Relaxed structures from a DFT study of SiBr2I2 adsorbed on Si-terminated C54-TiSi2(111)

They can include metastable forms and reference structures, such as a clean host or a free molecule. Learned potentials proposed many of the starting structures, and made any amorphous part.

A slab (Br2I2Si49Ti24), relaxed in rev-vdW-DF2 with the first 30 atoms held:
77
Lattice="11.8869 0 0 -3.2621 11.4608 0 0 0 25" pbc="T T F"
Si 0.07 2.651 6
Si 6.014 2.651 6
Si 2.945 6.471 6
Si 8.889 6.471 6
Si -0.123 10.292 6
Si 5.82 10.292 6
Si 3.042 1.896 6.934
Si 8.986 1.896 6.934
Si -0.026 5.716 6.934
Si 5.917 5.716 6.934
Si 2.849 9.536 6.934
Si 8.792 9.536 6.934
Ti 5.072 0.384 7.256
Ti 11.016 0.384 7.256
Ti 2.004 4.204 7.256
Ti 7.947 4.204 7.256
Ti -1.065 8.024 7.256
Ti 4.879 8.024 7.256
Ti -0.968 3.448 8.19
Ti 4.975 3.448 8.19
Ti 1.907 7.269 8.19
Ti 7.85 7.269 8.19
Ti -1.162 11.089 8.19
Ti 4.782 11.089 8.19
Si 1.062 1.936 8.512
Si 7.005 1.936 8.512
Si 3.937 5.757 8.512
Si 9.88 5.757 8.512
Si 0.868 9.577 8.512
Si 6.812 9.577 8.512
Si 3.997 1.209 9.457
Si 9.938 1.212 9.455
Si 0.923 5.034 9.461
Si 6.87 5.031 9.455
Si -2.158 8.867 9.454
Si 3.802 8.854 9.456
Si 8.859 3.448 9.726
Si 2.918 3.451 9.736
Si -0.171 7.287 9.74
Si 5.797 7.279 9.738
Si 2.729 11.094 9.727
Si 8.669 11.103 9.739
Si -0.054 2.696 10.546
Si 5.893 2.699 10.542
Si 2.85 6.54 10.542
Si 8.769 6.534 10.502
Si -0.253 10.333 10.517
Si 5.702 10.34 10.543
Ti 1.992 1.181 11.133
Ti 7.935 1.183 11.117
Ti -1.089 5.002 11.127
Ti 4.865 4.998 11.122
Ti 1.801 8.837 11.133
Ti 7.742 8.819 11.146
Ti 4.956 0.47 11.883
Ti 10.858 0.452 11.898
Ti 1.871 4.255 11.905
Ti 7.791 4.261 11.89
Ti 4.722 8.094 11.898
Ti -1.19 8.094 12.008
Si 0.777 6.545 12.168
Si 3.817 2.745 12.264
Si 9.75 2.75 12.256
Si 6.647 6.562 12.267
Si -2.34 10.404 12.259
Si 3.615 10.397 12.272
Si 8.966 6.398 12.831
Si 0.199 2.617 12.907
Si 6.154 2.609 12.908
Si 3.097 6.403 12.91
Si 5.95 10.244 12.905
Si -0.011 10.364 12.855
I -0.5 7.673 14.978
Br 7.63 8.168 15.809
I -2.06 11.281 16.108
Si -2.229 8.853 16.428
Br -1.847 8.305 18.551

A slab (Br2I2Si49Ti24), relaxed in rev-vdW-DF2 with the first 30 atoms held:
77
Lattice="11.8869 0 0 -3.2621 11.4608 0 0 0 25" pbc="T T F"
Si 0.07 2.651 6
Si 6.014 2.651 6
Si 2.945 6.471 6
Si 8.889 6.471 6
Si -0.123 10.292 6
Si 5.82 10.292 6
Si 3.042 1.896 6.934
Si 8.986 1.896 6.934
Si -0.026 5.716 6.934
Si 5.917 5.716 6.934
Si 2.849 9.536 6.934
Si 8.792 9.536 6.934
Ti 5.072 0.384 7.256
Ti 11.016 0.384 7.256
Ti 2.004 4.204 7.256
Ti 7.947 4.204 7.256
Ti -1.065 8.024 7.256
Ti 4.879 8.024 7.256
Ti -0.968 3.448 8.19
Ti 4.975 3.448 8.19
Ti 1.907 7.269 8.19
Ti 7.85 7.269 8.19
Ti -1.162 11.089 8.19
Ti 4.782 11.089 8.19
Si 1.062 1.936 8.512
Si 7.005 1.936 8.512
Si 3.937 5.757 8.512
Si 9.88 5.757 8.512
Si 0.868 9.577 8.512
Si 6.812 9.577 8.512
Si 3.997 1.21 9.457
Si 9.941 1.21 9.459
Si 0.928 5.031 9.458
Si 6.873 5.03 9.458
Si -2.14 8.851 9.459
Si 3.805 8.851 9.458
Si 2.922 3.451 9.735
Si 8.864 3.453 9.736
Si -0.148 7.273 9.737
Si 5.795 7.271 9.736
Si 2.727 11.093 9.736
Si 8.669 11.092 9.735
Si -0.052 2.703 10.533
Si 5.893 2.7 10.537
Si 2.824 6.526 10.535
Si 8.77 6.521 10.541
Si -0.242 10.343 10.541
Si 5.701 10.343 10.54
Ti 1.99 1.183 11.12
Ti 7.935 1.184 11.13
Ti -1.075 5.005 11.13
Ti 4.866 5.003 11.12
Ti 1.799 8.826 11.127
Ti 7.742 8.823 11.128
Ti 10.869 0.448 11.9
Ti 4.926 0.45 11.899
Ti 1.855 4.273 11.894
Ti 7.799 4.27 11.9
Ti -1.212 8.089 11.903
Ti 4.731 8.092 11.898
Si 3.802 2.753 12.258
Si 9.751 2.752 12.266
Si 0.743 6.575 12.265
Si 6.677 6.57 12.269
Si -2.328 10.393 12.263
Si 3.613 10.392 12.265
Si 0.202 2.6 12.889
Si 6.135 2.614 12.899
Si 3.08 6.424 12.896
Si 9.016 6.426 12.902
Si 0.008 10.245 12.903
Si 5.948 10.248 12.9
I 2.67 1.449 15.84
I 4.736 4.889 15.979
Br 0.922 4.843 16.05
Si 2.717 3.726 16.75
Br 2.696 3.66 18.967

A slab (Br2I2Si49Ti24), relaxed in rev-vdW-DF2 with the first 30 atoms held:
77
Lattice="11.8869 0 0 -3.2621 11.4608 0 0 0 25" pbc="T T F"
Si 0.07 2.651 6
Si 6.014 2.651 6
Si 2.945 6.471 6
Si 8.889 6.471 6
Si -0.123 10.292 6
Si 5.82 10.292 6
Si 3.042 1.896 6.934
Si 8.986 1.896 6.934
Si -0.026 5.716 6.934
Si 5.917 5.716 6.934
Si 2.849 9.536 6.934
Si 8.792 9.536 6.934
Ti 5.072 0.384 7.256
Ti 11.016 0.384 7.256
Ti 2.004 4.204 7.256
Ti 7.947 4.204 7.256
Ti -1.065 8.024 7.256
Ti 4.879 8.024 7.256
Ti -0.968 3.448 8.19
Ti 4.975 3.448 8.19
Ti 1.907 7.269 8.19
Ti 7.85 7.269 8.19
Ti -1.162 11.089 8.19
Ti 4.782 11.089 8.19
Si 1.062 1.936 8.512
Si 7.005 1.936 8.512
Si 3.937 5.757 8.512
Si 9.88 5.757 8.512
Si 0.868 9.577 8.512
Si 6.812 9.577 8.512
Si 3.983 1.221 9.457
Si 9.938 1.211 9.459
Si 0.927 5.031 9.456
Si 6.873 5.032 9.457
Si -2.141 8.852 9.453
Si 3.798 8.856 9.459
Si 2.919 3.459 9.741
Si 8.868 3.453 9.725
Si -0.151 7.271 9.726
Si 5.792 7.273 9.738
Si 8.672 11.097 9.735
Si 2.712 11.107 9.751
Si -0.048 2.703 10.542
Si 5.883 2.694 10.506
Si 2.824 6.517 10.547
Si 8.767 6.522 10.539
Si -0.237 10.359 10.523
Si 5.711 10.352 10.543
Ti 1.988 1.184 11.14
Ti 7.931 1.192 11.137
Ti -1.078 5.004 11.119
Ti 4.868 5.001 11.132
Ti 1.795 8.821 11.125
Ti 7.742 8.822 11.124
Ti 10.869 0.449 11.898
Ti 1.843 4.272 11.9
Ti 7.828 4.291 11.876
Ti -1.224 8.071 11.888
Ti 4.738 8.08 11.906
Ti 4.935 0.451 12.009
Si 3.646 10.377 12.2
Si 3.788 2.768 12.273
Si 9.75 2.752 12.258
Si 0.742 6.57 12.251
Si 6.685 6.568 12.267
Si -2.34 10.386 12.257
Si 6.122 2.716 12.836
Si 0.197 2.603 12.905
Si 3.077 6.428 12.91
Si 9.021 6.424 12.905
Si -0.019 10.148 12.856
Si 5.966 10.234 12.907
I 4.88 0.114 15.105
Br 8.499 1.432 15.756
I 5.647 3.94 16.355
Si 6.408 1.604 16.505
Br 6.306 0.904 18.616

A slab (Br2I2Si49Ti24), relaxed in rev-vdW-DF2 with the first 30 atoms held:
77
Lattice="11.8869 0 0 -3.2621 11.4608 0 0 0 25" pbc="T T F"
Si 0.07 2.651 6
Si 6.014 2.651 6
Si 2.945 6.471 6
Si 8.889 6.471 6
Si -0.123 10.292 6
Si 5.82 10.292 6
Si 3.042 1.896 6.934
Si 8.986 1.896 6.934
Si -0.026 5.716 6.934
Si 5.917 5.716 6.934
Si 2.849 9.536 6.934
Si 8.792 9.536 6.934
Ti 5.072 0.384 7.256
Ti 11.016 0.384 7.256
Ti 2.004 4.204 7.256
Ti 7.947 4.204 7.256
Ti -1.065 8.024 7.256
Ti 4.879 8.024 7.256
Ti -0.968 3.448 8.19
Ti 4.975 3.448 8.19
Ti 1.907 7.269 8.19
Ti 7.85 7.269 8.19
Ti -1.162 11.089 8.19
Ti 4.782 11.089 8.19
Si 1.062 1.936 8.512
Si 7.005 1.936 8.512
Si 3.937 5.757 8.512
Si 9.88 5.757 8.512
Si 0.868 9.577 8.512
Si 6.812 9.577 8.512
Si 3.996 1.21 9.459
Si 9.941 1.211 9.457
Si 0.929 5.03 9.458
Si 6.872 5.032 9.457
Si -2.139 8.851 9.458
Si 3.803 8.851 9.459
Si 2.92 3.453 9.737
Si 8.866 3.451 9.734
Si -0.148 7.272 9.736
Si 5.795 7.273 9.737
Si 2.726 11.092 9.734
Si 8.671 11.093 9.737
Si -0.05 2.702 10.539
Si 5.891 2.703 10.531
Si 2.826 6.522 10.542
Si 8.768 6.525 10.533
Si -0.242 10.343 10.54
Si 5.701 10.343 10.542
Ti 1.992 1.184 11.131
Ti 7.933 1.183 11.119
Ti -1.078 5.004 11.125
Ti 4.869 5.004 11.129
Ti 1.799 8.824 11.128
Ti 7.743 8.825 11.128
Ti 4.925 0.449 11.899
Ti 10.869 0.45 11.9
Ti 1.855 4.27 11.902
Ti 7.798 4.274 11.893
Ti -1.21 8.092 11.899
Ti 4.73 8.089 11.903
Si 3.808 2.753 12.267
Si 9.745 2.752 12.258
Si 0.737 6.571 12.266
Si 6.683 6.576 12.264
Si -2.331 10.392 12.265
Si 3.615 10.393 12.263
Si 0.19 2.613 12.9
Si 6.146 2.601 12.888
Si 3.075 6.424 12.904
Si 9.018 6.429 12.891
Si 0.005 10.249 12.901
Si 5.951 10.246 12.904
I 8.508 1.449 15.832
Br 10.382 4.763 15.958
I 6.572 4.981 16.063
Si 8.57 3.727 16.738
Br 8.69 3.662 18.951

A slab (Br2I2Si49Ti24), relaxed in rev-vdW-DF2 with the first 30 atoms held:
77
Lattice="11.8869 0 0 -3.2621 11.4608 0 0 0 25" pbc="T T F"
Si 0.07 2.651 6
Si 6.014 2.651 6
Si 2.945 6.471 6
Si 8.889 6.471 6
Si -0.123 10.292 6
Si 5.82 10.292 6
Si 3.042 1.896 6.934
Si 8.986 1.896 6.934
Si -0.026 5.716 6.934
Si 5.917 5.716 6.934
Si 2.849 9.536 6.934
Si 8.792 9.536 6.934
Ti 5.072 0.384 7.256
Ti 11.016 0.384 7.256
Ti 2.004 4.204 7.256
Ti 7.947 4.204 7.256
Ti -1.065 8.024 7.256
Ti 4.879 8.024 7.256
Ti -0.968 3.448 8.19
Ti 4.975 3.448 8.19
Ti 1.907 7.269 8.19
Ti 7.85 7.269 8.19
Ti -1.162 11.089 8.19
Ti 4.782 11.089 8.19
Si 1.062 1.936 8.512
Si 7.005 1.936 8.512
Si 3.937 5.757 8.512
Si 9.88 5.757 8.512
Si 0.868 9.577 8.512
Si 6.812 9.577 8.512
Si 3.997 1.21 9.46
Si 9.938 1.213 9.457
Si 0.929 5.031 9.458
Si 6.872 5.033 9.457
Si -2.141 8.851 9.46
Si 3.804 8.852 9.457
Si 2.921 3.453 9.734
Si 8.864 3.453 9.735
Si -0.149 7.272 9.737
Si 5.795 7.274 9.734
Si 2.727 11.093 9.737
Si 8.668 11.094 9.736
Si -0.053 2.7 10.529
Si 5.894 2.704 10.539
Si 2.827 6.523 10.539
Si 8.768 6.522 10.541
Si -0.241 10.345 10.544
Si 5.7 10.343 10.529
Ti 1.991 1.187 11.133
Ti 7.936 1.183 11.124
Ti -1.075 5.003 11.129
Ti 4.867 5.005 11.126
Ti 1.799 8.824 11.126
Ti 7.741 8.826 11.132
Ti 4.924 0.45 11.901
Ti 10.87 0.454 11.908
Ti 1.864 4.276 11.897
Ti 7.795 4.271 11.897
Ti -1.21 8.088 11.904
Ti 4.73 8.091 11.898
Si -2.322 10.39 12.247
Si 3.81 2.753 12.263
Si 9.746 2.753 12.261
Si 0.738 6.571 12.268
Si 6.682 6.572 12.263
Si 3.605 10.392 12.269
Si 0.192 2.636 12.884
Si 6.148 2.602 12.902
Si 3.075 6.431 12.9
Si 9.018 6.426 12.902
Si 0.011 10.247 12.907
Si 5.94 10.245 12.882
Br 11.426 0.306 15.819
I 7.64 0.775 15.907
I 10.156 3.899 16.13
Si 9.814 1.549 16.736
Br 9.916 1.322 18.941
